Relaxed surfaces of NiCuPt2 (R-3m)

Miller indices refer to the conventional cell with roughly a = 2.7 Å, c = 25.5 Å. A slab's termination, or an adsorbate's site, needn't be the most stable one. Unless it was free, the lattice is the bulk crystal's, which may come from another functional.

A (0001) slab (1 Cu, 1 Ni and 2 Pt atoms, net moment 1.3 μB), relaxed in RPBE with the first 2 atoms held:
4
Lattice="2.747 0 0 -1.3735 2.379 0 0 0 20.6737" pbc="T T F"
Cu 0 0 5.868
Pt 0 1.586 8.051
Ni 1.374 0.793 10.182
Pt 0 0 12.277

A (0001) slab with H added as an adsorbate (4 Cu, 1 H, 4 Ni and 8 Pt atoms, net moment 5.6 μB), relaxed in RPBE with the first 8 atoms held:
17
Lattice="5.494 0 0 -2.747 4.758 0 0 0 20.6737" pbc="T T F"
Pt 0 0 5.897
Pt 2.747 0 5.897
Pt -1.374 2.379 5.897
Pt 1.374 2.379 5.897
Ni 1.374 0.793 7.991
Ni 4.121 0.793 7.991
Ni 0 3.172 7.991
Ni 2.747 3.172 7.991
Pt 2.747 1.584 10.096
Pt -1.371 3.966 10.096
Pt 1.371 3.966 10.096
Pt 0 1.586 10.218
Cu 2.747 0 12.262
Cu 1.409 2.4 12.345
Cu 4.085 2.4 12.345
Cu 2.747 4.717 12.345
H 2.747 3.172 13.188

A (0001) slab with H added as an adsorbate (4 Cu, 1 H, 4 Ni and 8 Pt atoms, net moment 5.6 μB), relaxed in RPBE with the first 8 atoms held:
17
Lattice="5.494 0 0 -2.747 4.758 0 0 0 20.6737" pbc="T T F"
Pt 0 0 5.897
Pt 2.747 0 5.897
Pt -1.374 2.379 5.897
Pt 1.374 2.379 5.897
Ni 1.374 0.793 7.991
Ni 4.121 0.793 7.991
Ni 0 3.172 7.991
Ni 2.747 3.172 7.991
Pt 0 1.586 10.049
Pt 2.747 1.589 10.15
Pt -1.376 3.963 10.15
Pt 1.376 3.963 10.15
Cu 0 0.048 12.332
Cu 2.747 0 12.313
Cu -1.332 2.355 12.332
Cu 1.332 2.355 12.332
H 0 1.586 13.194

A (0001) slab with H added as an adsorbate (4 Cu, 1 H, 4 Ni and 8 Pt atoms, net moment 4.8 μB), relaxed in RPBE with the first 8 atoms held:
17
Lattice="5.494 0 0 -2.747 4.758 0 0 0 20.6737" pbc="T T F"
Cu 0 0 5.868
Cu 2.747 0 5.868
Cu -1.374 2.379 5.868
Cu 1.374 2.379 5.868
Pt 0 1.586 8.051
Pt 2.747 1.586 8.051
Pt -1.374 3.965 8.051
Pt 1.374 3.965 8.051
Ni 1.366 0.797 10.182
Ni 4.128 0.797 10.182
Ni 0 3.163 10.182
Ni 2.747 3.172 10.185
Pt 2.747 0 12.269
Pt 1.398 2.393 12.327
Pt 4.096 2.393 12.327
Pt 2.747 4.73 12.327
H 0 1.586 13.252
